Relaxed surfaces of Sc4GeTe3 (Cmmm)

Miller indices refer to the conventional cell with roughly a = 8.3 Å, b = 11.6 Å, c = 4.1 Å. A slab's termination, or an adsorbate's site, needn't be the most stable one. Unless it was free, the lattice is the bulk crystal's, which may come from another functional.

A (010) slab (3 Ge, 12 Sc and 9 Te atoms), relaxed in r2SCAN with the first 8 atoms held:
24
Lattice="4.0759 0 0 0 8.2709 0 0 0 29.6459" pbc="T T F"
Sc 2.038 4.135 13.261
Te 0 2.068 13.48
Te 0 6.203 13.48
Sc 2.038 0 13.699
Ge 2.038 0 16.385
Sc 0 1.824 16.385
Te 2.038 4.135 16.385
Sc 0 6.447 16.385
Te 0 2.055 7.412
Te 0 6.216 7.412
Sc 2.038 0 7.948
Sc 2.038 4.135 8.036
Sc 0 2.341 10.463
Sc 0 5.93 10.463
Ge 2.038 4.135 10.627
Te 2.038 0 10.71
Sc 2.038 0 19.128
Te 0 2.067 19.265
Te 0 6.204 19.265
Sc 2.038 4.135 19.493
Sc 0 2.31 22.093
Sc 0 5.961 22.093
Ge 2.038 4.135 22.247
Te 2.038 0 22.278
